Relaxed surfaces of CaAl2O4 (Pmmn)

Miller indices refer to the conventional cell with roughly a = 10.9 Å, b = 5.6 Å, c = 4.9 Å. A slab's termination, or an adsorbate's site, needn't be the most stable one. Unless it was free, the lattice is the bulk crystal's, which may come from another functional.

A (021) slab (40 Al, 20 Ca and 80 O atoms), relaxed in r2SCAN:
140
Lattice="10.9472 0 0 0 11.2869 0 0 0 27.9052" pbc="T T F"
Ca 8.21 1.679 7.606
Ca 8.21 9.565 7.832
O 6.579 0.014 8.245
O 9.841 0.014 8.245
O 6.386 2.778 8.248
O 10.035 2.778 8.248
O 6.323 8.513 8.195
O 10.098 8.513 8.195
O 6.423 5.676 8.29
O 9.998 5.676 8.29
Al 5.688 1.374 9.141
Al 10.732 1.374 9.141
Al 5.696 4.246 9.07
Al 10.725 4.246 9.07
Al 5.588 7.087 9.091
Al 10.833 7.087 9.091
Al 5.629 9.879 9.157
Al 10.792 9.879 9.157
Ca 8.21 5.831 9.675
O 0.918 0.013 9.757
O 4.556 0.013 9.757
O 1.06 2.8 9.828
O 4.414 2.8 9.828
O 0.958 5.615 9.814
O 4.516 5.615 9.814
O 0.924 8.478 9.884
O 4.55 8.478 9.884
Ca 2.737 4.392 10.272
Ca 2.737 1.137 10.512
O 6.515 4.211 10.729
O 9.906 4.211 10.729
O 6.509 7.029 10.73
O 9.912 7.029 10.73
O 6.444 1.451 10.785
O 9.977 1.451 10.785
O 6.544 9.903 10.752
O 9.877 9.903 10.752
Ca 2.737 8.62 11.302
Ca 8.21 2.737 11.419
Al 0.131 2.825 11.512
Al 5.343 2.825 11.512
Al 5.504 5.664 11.499
Al 10.917 5.664 11.499
Al 5.591 8.459 11.5
Al 10.83 8.459 11.5
Al 5.48 11.269 11.537
Al 10.94 11.269 11.537
O 1.075 1.408 12.306
O 4.399 1.408 12.306
O 1.071 4.263 12.272
O 4.403 4.263 12.272
O 1.057 7.058 12.308
O 4.417 7.058 12.308
O 0.958 9.846 12.288
O 4.515 9.846 12.288
Ca 8.21 10.005 12.325
O 6.496 2.837 13.115
O 9.925 2.837 13.115
O 6.461 11.285 13.144
O 9.96 11.285 13.144
Ca 2.737 5.666 13.199
O 6.393 5.66 13.173
O 10.028 5.66 13.173
O 6.517 8.444 13.153
O 9.904 8.444 13.153
Ca 8.21 6.899 13.846
Al 0.101 7.087 13.948
Al 5.372 7.087 13.948
Al 5.575 1.386 13.957
Al 10.846 1.386 13.957
Al 0 4.236 13.953
Al 5.474 4.236 13.953
Al 0 9.88 13.953
Al 5.474 9.88 13.953
Ca 2.737 1.574 14.059
O 0.92 2.813 14.732
O 4.554 2.813 14.732
Ca 8.21 2.807 14.706
O 1.044 0.029 14.752
O 4.43 0.029 14.752
O 1.023 5.636 14.79
O 4.451 5.636 14.79
O 0.987 8.475 14.762
O 4.486 8.475 14.762
O 6.531 1.415 15.598
O 9.89 1.415 15.598
O 6.544 4.21 15.633
O 9.876 4.21 15.633
O 6.548 7.064 15.599
O 9.873 7.064 15.599
Ca 2.737 9.755 15.581
O 6.432 9.913 15.617
O 9.989 9.913 15.617
Al 0.117 0.014 16.405
Al 5.357 0.014 16.405
Al 0.03 2.808 16.406
Al 5.443 2.808 16.406
Al 5.604 5.648 16.393
Al 10.817 5.648 16.393
Al 0.007 8.49 16.368
Al 5.467 8.49 16.368
Ca 2.737 5.736 16.486
Ca 8.21 11.14 16.603
O 0.97 7.021 17.121
O 4.503 7.021 17.121
O 1.036 1.444 17.175
O 4.438 1.444 17.175
O 1.041 4.262 17.177
O 4.433 4.262 17.177
O 1.07 9.856 17.153
O 4.403 9.856 17.153
Ca 8.21 7.336 17.393
Ca 8.21 4.081 17.633
O 6.397 11.282 18.021
O 10.024 11.282 18.021
O 6.432 2.858 18.091
O 9.989 2.858 18.091
O 6.534 5.673 18.077
O 9.887 5.673 18.077
O 6.391 8.46 18.148
O 10.03 8.46 18.148
Ca 2.737 2.642 18.23
Al 0.155 9.881 18.748
Al 5.318 9.881 18.748
Al 0.114 1.386 18.814
Al 5.359 1.386 18.814
Al 0.223 4.226 18.835
Al 5.251 4.226 18.835
Al 0.215 7.099 18.764
Al 5.259 7.099 18.764
O 0.949 2.797 19.615
O 4.524 2.797 19.615
O 0.912 5.695 19.657
O 4.561 5.695 19.657
O 1.106 8.459 19.66
O 4.368 8.459 19.66
O 0.849 11.247 19.711
O 4.624 11.247 19.711
Ca 2.737 10.195 20.073
Ca 2.737 6.794 20.299

A (101) slab (24 Al, 12 Ca and 48 O atoms), relaxed in r2SCAN with the first 33 atoms held:
84
Lattice="5.6359 0 0 0 11.9896 0 0 0 28.506" pbc="T T F"
O 0.013 5.36 11.974
O 2.805 5.36 11.974
O 1.409 7.575 12.045
O 4.227 7.494 12.067
Ca 1.409 3.414 12.205
O 1.409 1.199 12.739
O 4.227 1.237 12.814
Al 0 0 13.139
Al 2.818 0 13.139
Al 4.227 5.884 13.108
Al 1.409 6.105 13.17
O 1.409 10.752 13.464
O 4.227 10.79 13.539
Ca 4.227 8.575 14.073
O 4.227 4.414 14.233
O 1.409 4.495 14.211
O 2.83 6.629 14.304
O 5.623 6.629 14.304
Ca 4.227 2.222 14.875
O 0.013 0.294 15.067
O 2.805 0.294 15.067
Al 1.409 10.896 15.31
Al 0 4.998 15.371
Al 2.818 4.998 15.371
Al 4.227 11.089 15.433
O 2.83 9.702 15.676
O 5.623 9.702 15.676
Ca 1.409 7.773 15.868
O 0.013 3.366 16.439
O 2.805 3.366 16.439
O 4.227 5.5 16.532
O 1.409 5.581 16.509
Ca 1.409 1.42 16.67
O 0.078 7.276 7.578
O 2.74 7.276 7.578
Ca 1.409 5.33 7.656
O 1.409 3.153 8.172
O 4.227 3.173 8.374
Al 4.227 7.498 8.467
Al 1.409 7.875 8.672
Al 0.021 2.088 8.758
Al 2.796 2.088 8.758
O 1.409 0.834 8.999
O 4.227 0.796 9.047
Ca 4.227 10.558 9.633
O 0.016 8.659 9.727
O 2.802 8.659 9.727
O 1.409 6.402 9.795
O 4.227 6.36 9.827
Ca 4.227 4.189 10.416
O 0.008 2.299 10.65
O 2.81 2.299 10.65
Al 1.409 0.891 10.829
Al 0.001 6.976 10.914
Al 2.817 6.976 10.914
Al 4.227 1.092 10.966
O 2.838 11.686 11.202
O 5.616 11.686 11.202
Ca 1.409 9.762 11.366
O 1.409 11.194 17.207
O 4.227 11.222 17.296
Al 4.227 3.834 17.559
Al 2.821 9.99 17.589
Al 5.633 9.99 17.589
Al 1.409 4.118 17.65
O 4.227 8.746 17.914
O 1.409 8.767 17.881
Ca 4.227 6.536 18.509
O 4.227 2.338 18.578
O 1.409 2.441 18.785
O 2.847 4.646 18.766
O 5.607 4.646 18.766
Ca 4.227 0.186 19.357
O 2.846 10.218 19.557
O 5.608 10.218 19.557
Al 1.409 8.922 19.689
Al 4.227 8.952 19.762
Al 0.016 3.146 19.903
Al 2.802 3.146 19.903
O 0.005 7.775 20.148
O 2.813 7.775 20.148
Ca 1.409 5.918 20.463
O 4.227 2.885 20.931
O 1.409 3.735 20.91

A (100) slab (8 Al, 4 Ca and 16 O atoms), relaxed in r2SCAN with the first 10 atoms held:
28
Lattice="4.8896 0 0 0 5.6359 0 0 0 25.9672" pbc="T T F"
O 0.801 1.409 11.244
O 0.854 4.227 11.179
O 3.249 2.83 11.301
O 3.249 5.623 11.301
Ca 4.211 1.409 12.984
Ca 2.245 4.227 12.984
O 0.801 1.409 14.723
O 3.249 2.83 14.666
O 3.249 5.623 14.666
O 0.854 4.227 14.788
Ca 0.776 4.227 7.844
O 1.632 2.839 9.209
O 4.084 4.227 9.241
O 1.632 5.614 9.209
O 4.069 1.409 9.307
Al 2.442 1.409 10.191
Al 2.478 4.227 10.204
Al 4.879 0.03 10.286
Al 4.879 2.788 10.286
Al 2.422 1.409 15.485
Al 0.008 2.848 15.771
Al 0.008 5.606 15.771
Al 2.455 4.227 15.877
O 1.66 0.051 16.745
O 4.052 1.409 16.685
O 1.66 2.767 16.745
O 4.07 4.227 16.728
Ca 2.521 1.409 18.138
